Relaxed structures from a DFT study of H2Se adsorbed on bare Ge(100), with buckled dimers (p(2×2))

They can include metastable forms and reference structures, such as a clean host or a free molecule. Learned potentials proposed many of the starting structures, and made any amorphous part.

A slab (Ge56H18Se), relaxed in r2SCAN+rVV10 with the first 32 atoms held:
75
Lattice="11.3135 0 0 0 11.3135 0 0 0 27" pbc="T T F"
H 3.683 0.842 5.007
H 9.322 0.855 5
H 4.815 1.974 5.007
H 10.459 1.992 5
H 0.855 3.665 5
H 6.498 3.683 5.007
H 1.992 4.802 5
H 7.63 4.815 5.007
H 3.665 6.511 5
H 9.34 6.498 5.007
H 4.802 7.649 5
H 10.472 7.63 5.007
H 0.842 9.34 5.007
H 6.511 9.322 5
H 1.974 10.472 5.007
H 7.649 10.459 5
Ge 2.828 0 5.938
Ge 8.485 0 5.938
Ge 0 2.828 5.938
Ge 5.657 2.828 5.938
Ge 2.828 5.657 5.938
Ge 8.485 5.657 5.938
Ge 0 8.485 5.938
Ge 5.657 8.485 5.938
Ge 1.414 1.414 7.353
Ge 7.071 1.414 7.353
Ge 4.243 4.243 7.353
Ge 9.899 4.243 7.353
Ge 1.414 7.071 7.353
Ge 7.071 7.071 7.353
Ge 4.243 9.899 7.353
Ge 9.899 9.899 7.353
Ge 11.302 0.018 8.755
Ge 8.527 2.786 8.764
Ge 2.785 2.868 8.759
Ge 0.008 5.647 8.761
Ge 5.649 5.665 8.759
Ge 2.873 8.443 8.761
Ge 8.439 8.527 8.759
Ge 5.667 11.302 8.762
Ge 4.222 1.432 10.082
Ge 7.093 4.227 10.086
Ge 9.872 7.09 10.078
Ge 1.433 9.892 10.068
Ge 9.916 1.389 10.267
Ge 1.394 4.256 10.259
Ge 4.274 7.053 10.262
Ge 7.051 9.917 10.267
Ge 0.005 8.497 11.431
Ge 5.658 2.823 11.465
Ge 8.499 5.639 11.471
Ge 2.837 11.302 11.471
Ge 0.002 2.821 11.722
Ge 2.836 5.653 11.703
Ge 5.678 8.47 11.736
Ge 8.492 11.298 11.731
Ge 9.748 4.216 13.039
Ge 1.419 7.233 12.964
Ge 1.567 1.43 13.058
Ge 7.098 1.559 13.061
Ge 4.222 4.096 13.053
Ge 7.26 7.094 13.077
Ge 9.873 9.714 13.061
Ge 4.097 9.854 13.073
Ge 6.372 4.955 13.832
Ge 0.696 10.598 13.831
Ge 4.96 0.69 13.873
Ge 10.716 6.27 13.995
Ge 2.362 8.88 14.619
Ge 3.26 2.4 14.654
Ge 8.056 3.267 14.654
Ge 8.958 8.026 14.716
H 1.435 4.609 15.748
H 1.419 6.688 16.2
Se 0.45 5.564 16.312

A slab (Ge56H18Se), relaxed in r2SCAN+rVV10 with the first 32 atoms held:
75
Lattice="11.3135 0 0 0 11.3135 0 0 0 27" pbc="T T F"
H 3.683 0.842 5.007
H 9.322 0.855 5
H 4.815 1.974 5.007
H 10.459 1.992 5
H 0.855 3.665 5
H 6.498 3.683 5.007
H 1.992 4.802 5
H 7.63 4.815 5.007
H 3.665 6.511 5
H 9.34 6.498 5.007
H 4.802 7.649 5
H 10.472 7.63 5.007
H 0.842 9.34 5.007
H 6.511 9.322 5
H 1.974 10.472 5.007
H 7.649 10.459 5
Ge 2.828 0 5.938
Ge 8.485 0 5.938
Ge 0 2.828 5.938
Ge 5.657 2.828 5.938
Ge 2.828 5.657 5.938
Ge 8.485 5.657 5.938
Ge 0 8.485 5.938
Ge 5.657 8.485 5.938
Ge 1.414 1.414 7.353
Ge 7.071 1.414 7.353
Ge 4.243 4.243 7.353
Ge 9.899 4.243 7.353
Ge 1.414 7.071 7.353
Ge 7.071 7.071 7.353
Ge 4.243 9.899 7.353
Ge 9.899 9.899 7.353
Ge 11.305 0.01 8.762
Ge 8.533 2.787 8.759
Ge 2.784 2.872 8.759
Ge 0.003 5.652 8.76
Ge 5.648 5.667 8.761
Ge 2.872 8.447 8.761
Ge 8.443 8.526 8.764
Ge 5.668 11.292 8.753
Ge 4.222 1.418 10.062
Ge 7.1 4.226 10.076
Ge 9.871 7.086 10.093
Ge 1.434 9.882 10.089
Ge 9.922 1.395 10.265
Ge 1.386 4.266 10.256
Ge 4.265 7.059 10.261
Ge 7.05 9.917 10.267
Ge 5.656 2.81 11.418
Ge 2.82 0.018 11.477
Ge 8.46 5.678 11.484
Ge 11.312 8.487 11.471
Ge 8.48 0.007 11.72
Ge 11.298 2.85 11.727
Ge 2.82 5.665 11.702
Ge 5.654 8.49 11.734
Ge 4.246 4.08 12.943
Ge 7.105 1.591 13.045
Ge 1.554 1.469 13.076
Ge 9.722 4.222 13.069
Ge 7.213 7.095 13.071
Ge 1.442 7.223 13.063
Ge 9.869 9.757 13.06
Ge 4.084 9.883 13.064
Ge 4.974 0.709 13.827
Ge 10.606 6.36 13.834
Ge 0.693 10.63 13.862
Ge 6.263 5.018 14.008
Ge 3.314 2.435 14.598
Ge 8.027 3.274 14.689
Ge 8.923 8.049 14.662
Ge 2.386 8.932 14.67
H 4.265 4.229 16.078
Se 5.123 5.45 16.339
H 6.086 4.645 17.108

A slab (Ge56H18Se), relaxed in r2SCAN+rVV10 with the first 32 atoms held:
75
Lattice="11.3135 0 0 0 11.3135 0 0 0 27" pbc="T T F"
H 3.683 0.842 5.007
H 9.322 0.855 5
H 4.815 1.974 5.007
H 10.459 1.992 5
H 0.855 3.665 5
H 6.498 3.683 5.007
H 1.992 4.802 5
H 7.63 4.815 5.007
H 3.665 6.511 5
H 9.34 6.498 5.007
H 4.802 7.649 5
H 10.472 7.63 5.007
H 0.842 9.34 5.007
H 6.511 9.322 5
H 1.974 10.472 5.007
H 7.649 10.459 5
Ge 2.828 0 5.938
Ge 8.485 0 5.938
Ge 0 2.828 5.938
Ge 5.657 2.828 5.938
Ge 2.828 5.657 5.938
Ge 8.485 5.657 5.938
Ge 0 8.485 5.938
Ge 5.657 8.485 5.938
Ge 1.414 1.414 7.353
Ge 7.071 1.414 7.353
Ge 4.243 4.243 7.353
Ge 9.899 4.243 7.353
Ge 1.414 7.071 7.353
Ge 7.071 7.071 7.353
Ge 4.243 9.899 7.353
Ge 9.899 9.899 7.353
Ge 11.302 0.01 8.762
Ge 8.527 2.783 8.759
Ge 2.786 2.87 8.764
Ge 0.018 5.646 8.755
Ge 5.647 5.665 8.761
Ge 2.868 8.442 8.759
Ge 8.443 8.53 8.762
Ge 5.664 11.306 8.759
Ge 4.227 1.436 10.086
Ge 7.09 4.215 10.078
Ge 9.892 7.09 10.068
Ge 1.433 9.88 10.083
Ge 9.917 1.394 10.267
Ge 1.39 4.259 10.267
Ge 4.257 7.051 10.259
Ge 7.052 9.93 10.262
Ge 8.497 5.661 11.432
Ge 2.824 0.002 11.466
Ge 5.64 2.842 11.471
Ge 11.303 8.494 11.471
Ge 8.47 0.02 11.735
Ge 11.298 2.835 11.731
Ge 2.821 5.658 11.722
Ge 5.653 8.493 11.704
Ge 4.216 4.091 13.039
Ge 7.233 7.076 12.964
Ge 1.56 1.442 13.062
Ge 7.094 1.602 13.077
Ge 9.714 4.215 13.061
Ge 1.43 7.223 13.057
Ge 9.854 9.754 13.072
Ge 4.096 9.877 13.054
Ge 4.955 0.714 13.832
Ge 10.598 6.351 13.83
Ge 0.69 10.616 13.872
Ge 6.272 5.058 13.994
Ge 8.882 8.019 14.619
Ge 3.268 2.398 14.654
Ge 8.026 3.299 14.715
Ge 2.398 8.915 14.654
H 4.63 7.098 15.76
H 6.708 7.059 16.211
Se 5.574 6.101 16.318

A slab (Ge56H18Se), relaxed in r2SCAN+rVV10 with the first 32 atoms held:
75
Lattice="11.3135 0 0 0 11.3135 0 0 0 27" pbc="T T F"
H 3.683 0.842 5.007
H 9.322 0.855 5
H 4.815 1.974 5.007
H 10.459 1.992 5
H 0.855 3.665 5
H 6.498 3.683 5.007
H 1.992 4.802 5
H 7.63 4.815 5.007
H 3.665 6.511 5
H 9.34 6.498 5.007
H 4.802 7.649 5
H 10.472 7.63 5.007
H 0.842 9.34 5.007
H 6.511 9.322 5
H 1.974 10.472 5.007
H 7.649 10.459 5
Ge 2.828 0 5.938
Ge 8.485 0 5.938
Ge 0 2.828 5.938
Ge 5.657 2.828 5.938
Ge 2.828 5.657 5.938
Ge 8.485 5.657 5.938
Ge 0 8.485 5.938
Ge 5.657 8.485 5.938
Ge 1.414 1.414 7.353
Ge 7.071 1.414 7.353
Ge 4.243 4.243 7.353
Ge 9.899 4.243 7.353
Ge 1.414 7.071 7.353
Ge 7.071 7.071 7.353
Ge 4.243 9.899 7.353
Ge 9.899 9.899 7.353
Ge 5.658 -0.001 8.769
Ge 11.299 0.003 8.761
Ge 8.526 2.792 8.757
Ge 2.791 2.866 8.761
Ge 0.019 5.638 8.757
Ge 5.652 5.671 8.759
Ge 2.864 8.444 8.759
Ge 8.437 8.533 8.757
Ge 4.214 1.442 10.107
Ge 7.075 4.21 10.085
Ge 9.882 7.086 10.056
Ge 1.444 9.891 10.09
Ge 9.915 1.395 10.249
Ge 1.404 4.256 10.263
Ge 4.265 7.057 10.25
Ge 7.051 9.922 10.265
Ge 8.498 5.657 11.44
Ge 11.304 8.469 11.449
Ge 5.688 2.808 11.492
Ge 2.848 11.281 11.492
Ge 8.444 0.052 11.715
Ge 0.026 2.791 11.708
Ge 2.871 5.632 11.71
Ge 5.61 8.528 11.716
Ge 9.734 4.149 13.017
Ge 7.099 7.018 12.984
Ge 1.512 7.236 13.02
Ge 9.951 9.882 12.992
Ge 1.62 1.469 13.079
Ge 7.013 1.53 13.091
Ge 4.199 4.044 13.08
Ge 4.134 9.963 13.092
Ge 10.794 6.18 13.803
Ge 0.794 10.637 13.846
Ge 6.345 4.867 13.856
Ge 9.04 7.929 14.168
Ge 5.104 0.559 14.297
Ge 2.443 8.915 14.648
Ge 3.3 2.364 14.731
Ge 8.066 3.213 14.655
H 5.597 0.065 15.674
Se 8.524 8.18 16.471
H 9.87 8.667 16.801
